Relaxed structures: P-3m1 La2O2Se(01-11) on P-1 Nb2Se9(001)

4 cells of La2O2Se(01-11) on 2 of Nb2Se9(001), with [2-1-10] along [010]; the film is strained by +4.9% and +0.9% in the plane and −1.5% along its normal. The learned potential PET-MAD placed the film on the substrate, for up to three pairs of terminations. DFT then relaxed up to 6 Å on each side of the interface, with the rest of the substrate held and the rest of the film rigid, and the same atoms of each slab alone.

The interface (48 La, 24 Nb, 48 O and 132 Se atoms), relaxed in r2SCAN+rVV10:
252
Lattice="-0.3284 8.3788 0 -16.4076 0 0 0 0 60.48" pbc="T T F"
Se -11.733 4.086 7.642
Se -3.529 4.086 7.642
Se -9.776 2.851 7.688
Se -1.572 2.851 7.688
Se -12.233 0.456 9.567
Se -4.029 0.456 9.567
Se -15.136 1.839 9.722
Se -6.932 1.839 9.722
Nb -11.339 2.656 9.687
Nb -3.136 2.656 9.687
Se -13.795 3.654 10.402
Se -5.591 3.654 10.402
Se -9.15 2.112 10.963
Se -0.947 2.112 10.963
Nb -13.533 1.456 11.88
Nb -5.329 1.456 11.88
Se -14.783 7.335 11.893
Se -6.58 7.335 11.893
Se -11.249 2.912 12.235
Se -3.045 2.912 12.235
Se -12.794 7.69 13.034
Se -4.59 7.69 13.034
Se -15.639 2.373 13.165
Se -7.435 2.373 13.165
Se -9.308 7.564 13.812
Se -1.105 7.564 13.812
Nb -14.681 0.139 14.228
Nb -6.478 0.139 14.228
Se -13.598 2.484 14.353
Se -5.394 2.484 14.353
Se -10.152 0.404 15.456
Se -1.948 0.404 15.456
Se -14.851 6.188 15.648
Se -6.648 6.188 15.648
Se -11.308 5.219 15.678
Se -3.104 5.219 15.678
Se -9.273 4.107 15.767
Se -1.069 4.107 15.767
Nb -9.223 6.673 16.41
Nb -1.019 6.673 16.41
Se -15.945 0.718 16.534
Se -7.741 0.718 16.534
Se -13.804 8.114 16.554
Se -5.601 8.114 16.554
Se -11.534 2.207 17.97
Se -3.33 2.207 17.97
Se -14.003 3.19 17.951
Se -5.8 3.19 17.951
Nb -10.381 4.631 18.094
Nb -2.177 4.631 18.094
Se -10.331 7.197 18.737
Se -2.127 7.197 18.737
Se -16.5 6.084 18.826
Se -8.296 6.084 18.826
Se -12.956 5.116 18.856
Se -4.752 5.116 18.856
Se -9.123 2.521 19.049
Se -0.919 2.521 19.049
Se -13.798 0.326 20.214
Se -5.595 0.326 20.214
Nb -12.819 2.774 20.268
Nb -4.615 2.774 20.268
Se -10.317 3.762 20.688
Se -2.113 3.762 20.688
Se -11.834 0.605 21.428
Se -3.631 0.605 21.428
Se -15.01 3.684 21.411
Se -6.806 3.684 21.411
Se -8.323 0.526 22.151
Se -0.12 0.526 22.151
Nb -14.025 1.514 22.571
Nb -5.822 1.514 22.571
Se -13.046 3.963 22.625
Se -4.842 3.963 22.625
Se -9.517 1.768 23.79
Se -1.314 1.768 23.79
Se -10.673 6.583 24.012
Se -2.469 6.583 24.012
Se -14.217 7.551 23.983
Se -6.013 7.551 23.983
Se -8.638 5.47 24.102
Se -0.434 5.47 24.102
Nb -8.588 8.036 24.745
Nb -0.384 8.036 24.745
Se -12.841 1.099 24.888
Se -4.637 1.099 24.888
Se -15.31 2.082 24.869
Se -7.106 2.082 24.869
Se -10.899 3.57 26.305
Se -2.696 3.57 26.305
Se -13.368 4.553 26.285
Se -5.165 4.553 26.285
Nb -9.746 5.995 26.429
Nb -1.542 5.995 26.429
Se -9.368 0.181 27.072
Se -1.164 0.181 27.072
Se -12.321 6.48 27.191
Se -4.117 6.48 27.191
Se -15.865 7.448 27.161
Se -7.661 7.448 27.161
Se -8.488 3.884 27.383
Se -0.284 3.884 27.383
Se -13.357 1.755 28.428
Se -4.762 1.708 28.572
Nb -12.233 4.109 28.583
Nb -3.903 4.165 28.618
Se -9.707 5.106 29.009
Se -1.434 5.154 29.024
Se -11.321 1.838 29.599
Se -2.787 2.009 29.738
Se -14.442 4.954 29.823
Se -6.048 5.006 29.91
Se -7.312 1.678 30.246
Se -15.913 1.658 30.581
Nb -13.423 2.747 30.898
Nb -4.947 2.841 30.984
Se -12.438 5.201 30.974
Se -4.023 5.312 31.006
Se -9.181 2.573 31.416
Se -4.906 0.499 32.274
Se -13.016 0.482 32.451
Nb -7.302 1.589 32.792
Nb -15.553 1.188 32.881
Se -11.863 2.465 32.98
Se -3.436 2.151 33.109
Se -15.943 6.979 33.245
Se -6.27 3.665 33.341
Se -14.388 3.372 33.506
Se -1.494 8.2 33.662
Se -8.339 7.686 33.799
Se -0.406 3.192 33.904
Se -9.175 1.263 34.492
O -10.575 3.501 36.11
O -2.525 5.618 36.125
O -2.405 1.442 36.289
O -10.859 7.675 36.449
La -3.46 3.512 36.543
Se -14.387 7.813 36.501
La -11.538 1.4 36.63
Se -5.869 1.409 36.636
La -11.667 5.552 36.634
Se -6.055 5.624 36.62
La -3.6 7.681 36.571
Se -14.154 3.575 36.742
La -0.358 5.684 36.817
La -0.212 1.511 36.876
La -8.396 3.507 36.914
La -8.593 7.765 36.98
O -1.228 3.592 37.656
O -9.474 5.564 37.699
O -1.393 7.715 37.651
O -9.346 1.487 37.784
O -3.952 3.532 38.911
O -12.224 5.605 38.94
O -4.107 7.699 38.919
O -12.092 1.424 38.963
La -4.934 1.417 39.62
La -5.109 5.6 39.627
La -13.383 7.688 39.624
La -13.234 3.501 39.664
Se -15.618 1.438 39.789
Se -7.478 3.531 39.824
Se -15.771 5.639 39.77
Se -7.649 7.722 39.841
La -9.877 1.46 40.017
La -1.758 3.568 39.951
La -10.021 5.636 39.987
La -1.917 7.743 39.956
O -2.76 1.439 40.7
O -11.044 3.534 40.729
O -2.922 5.625 40.707
O -11.22 7.704 40.719
O -5.426 1.441 42.028
O -13.712 3.536 42.028
O -5.59 5.631 42.028
O -13.876 7.725 42.028
La -14.734 1.439 42.773
La -6.612 3.534 42.773
La -14.898 5.628 42.773
La -6.776 7.723 42.773
Se -8.993 1.443 42.92
Se -0.872 3.538 42.92
Se -9.158 5.632 42.92
Se -1.036 7.727 42.92
La -3.253 1.443 43.065
La -11.538 3.538 43.065
La -3.417 5.633 43.065
La -11.703 7.727 43.065
O -12.562 1.438 43.815
O -4.44 3.533 43.815
O -12.726 5.627 43.815
O -4.604 7.722 43.815
O -15.235 1.441 45.144
O -7.114 3.536 45.144
O -15.399 5.631 45.144
O -7.278 7.725 45.144
La -8.135 1.439 45.89
La -16.421 3.534 45.89
La -8.3 5.628 45.89
La -16.585 7.723 45.89
Se -2.395 1.443 46.036
Se -10.681 3.538 46.036
Se -2.559 5.632 46.036
Se -10.845 7.727 46.036
La -13.062 1.443 46.182
La -4.94 3.538 46.182
La -13.226 5.633 46.182
La -5.104 7.727 46.182
O -5.963 1.438 46.931
O -14.249 3.533 46.931
O -6.128 5.627 46.931
O -14.414 7.722 46.931
O -8.637 1.441 48.261
O -0.515 3.536 48.261
O -8.801 5.631 48.261
O -0.68 7.725 48.261
La -1.51 1.423 48.942
La -9.796 3.517 48.942
La -1.674 5.612 48.942
La -9.96 7.707 48.942
Se -12.193 1.442 49.121
Se -4.071 3.536 49.121
Se -12.357 5.631 49.121
Se -4.235 7.726 49.121
La -6.444 1.472 49.325
La -14.729 3.567 49.325
La -6.608 5.662 49.325
La -14.894 7.756 49.325
O -15.741 1.456 50.031
O -7.619 3.551 50.031
O -15.905 5.646 50.031
O -7.784 7.74 50.031
O -2.059 1.432 51.23
O -10.345 3.527 51.23
O -2.223 5.622 51.23
O -10.509 7.716 51.23
La -11.271 1.41 51.963
La -3.15 3.504 51.963
La -11.435 5.599 51.963
La -3.314 7.694 51.963
La -16.286 1.48 52.335
La -8.165 3.574 52.335
La -16.451 5.669 52.335
La -8.329 7.764 52.335
Se -5.526 1.45 52.366
Se -13.812 3.545 52.366
Se -5.691 5.64 52.366
Se -13.976 7.734 52.366
O -9.123 1.46 52.787
O -1.001 3.554 52.787
O -9.287 5.649 52.787
O -1.165 7.744 52.787

The strained slab of P-3m1 La2O2Se(01-11) alone (48 La, 48 O and 24 Se atoms), relaxed in r2SCAN+rVV10:
120
Lattice="-0.3284 8.3788 0 -16.4076 0 0 0 0 30.24" pbc="T T F"
O -2.157 1.472 6.796
O -10.443 3.567 6.796
O -2.321 5.661 6.796
O -10.607 7.756 6.796
La -11.404 1.452 7.245
Se -5.764 1.488 7.21
La -3.282 3.547 7.245
Se -14.05 3.583 7.211
La -11.568 5.642 7.245
Se -5.928 5.678 7.21
La -3.446 7.736 7.245
Se -14.214 7.773 7.21
La -16.404 1.523 7.615
La -8.283 3.618 7.615
La -16.568 5.712 7.615
La -8.447 7.807 7.615
O -9.217 1.493 8.347
O -1.095 3.588 8.347
O -9.381 5.682 8.347
O -1.259 7.777 8.346
O -11.961 1.478 9.556
O -3.839 3.572 9.556
O -12.125 5.667 9.556
O -4.003 7.762 9.556
La -4.852 1.467 10.259
La -13.138 3.562 10.259
La -5.016 5.657 10.259
La -13.303 7.751 10.259
Se -15.515 1.496 10.475
Se -7.393 3.591 10.475
Se -15.679 5.685 10.475
Se -7.557 7.78 10.475
La -9.772 1.512 10.643
La -1.65 3.607 10.643
La -9.936 5.701 10.643
La -1.814 7.796 10.643
O -2.667 1.486 11.342
O -10.953 3.581 11.342
O -2.832 5.676 11.342
O -11.118 7.771 11.342
O -5.319 1.496 12.67
O -13.605 3.591 12.67
O -5.484 5.686 12.67
O -13.77 7.78 12.67
La -14.627 1.494 13.416
La -6.505 3.589 13.416
La -14.791 5.683 13.416
La -6.67 7.778 13.416
Se -8.887 1.498 13.562
Se -0.765 3.593 13.562
Se -9.051 5.687 13.562
Se -0.929 7.782 13.562
La -3.146 1.498 13.708
La -11.432 3.593 13.708
La -3.31 5.688 13.708
La -11.596 7.782 13.708
O -12.455 1.493 14.457
O -4.334 3.588 14.457
O -12.619 5.683 14.457
O -4.498 7.777 14.457
O -15.129 1.496 15.787
O -7.007 3.591 15.787
O -15.293 5.686 15.787
O -7.171 7.78 15.787
La -8.029 1.494 16.532
La -16.315 3.589 16.532
La -8.193 5.683 16.532
La -16.479 7.778 16.532
Se -2.289 1.498 16.679
Se -10.575 3.593 16.679
Se -2.453 5.687 16.679
Se -10.739 7.782 16.679
La -12.955 1.498 16.824
La -4.834 3.593 16.824
La -13.12 5.688 16.824
La -4.998 7.782 16.824
O -5.857 1.493 17.574
O -14.143 3.588 17.574
O -6.021 5.683 17.574
O -14.307 7.777 17.574
O -8.531 1.496 18.903
O -0.409 3.591 18.903
O -8.695 5.686 18.903
O -0.573 7.78 18.903
La -1.403 1.478 19.585
La -9.689 3.572 19.585
La -1.567 5.667 19.585
La -9.853 7.762 19.585
Se -12.086 1.497 19.763
Se -3.965 3.591 19.763
Se -12.25 5.686 19.763
Se -4.129 7.781 19.763
La -6.337 1.528 19.968
La -14.623 3.622 19.968
La -6.501 5.717 19.968
La -14.787 7.812 19.968
O -15.635 1.511 20.673
O -7.513 3.606 20.673
O -15.799 5.701 20.673
O -7.677 7.795 20.673
O -1.952 1.487 21.872
O -10.238 3.582 21.872
O -2.117 5.677 21.872
O -10.402 7.771 21.872
La -11.165 1.465 22.605
La -3.043 3.559 22.605
La -11.329 5.654 22.605
La -3.207 7.749 22.605
La -16.18 1.535 22.978
Se -5.42 1.505 23.008
Se -13.706 3.6 23.008
La -8.058 3.629 22.978
La -16.344 5.724 22.978
Se -5.584 5.695 23.008
Se -13.87 7.79 23.008
La -8.222 7.819 22.978
O -9.016 1.515 23.43
O -0.895 3.61 23.43
O -9.181 5.704 23.43
O -1.059 7.799 23.43
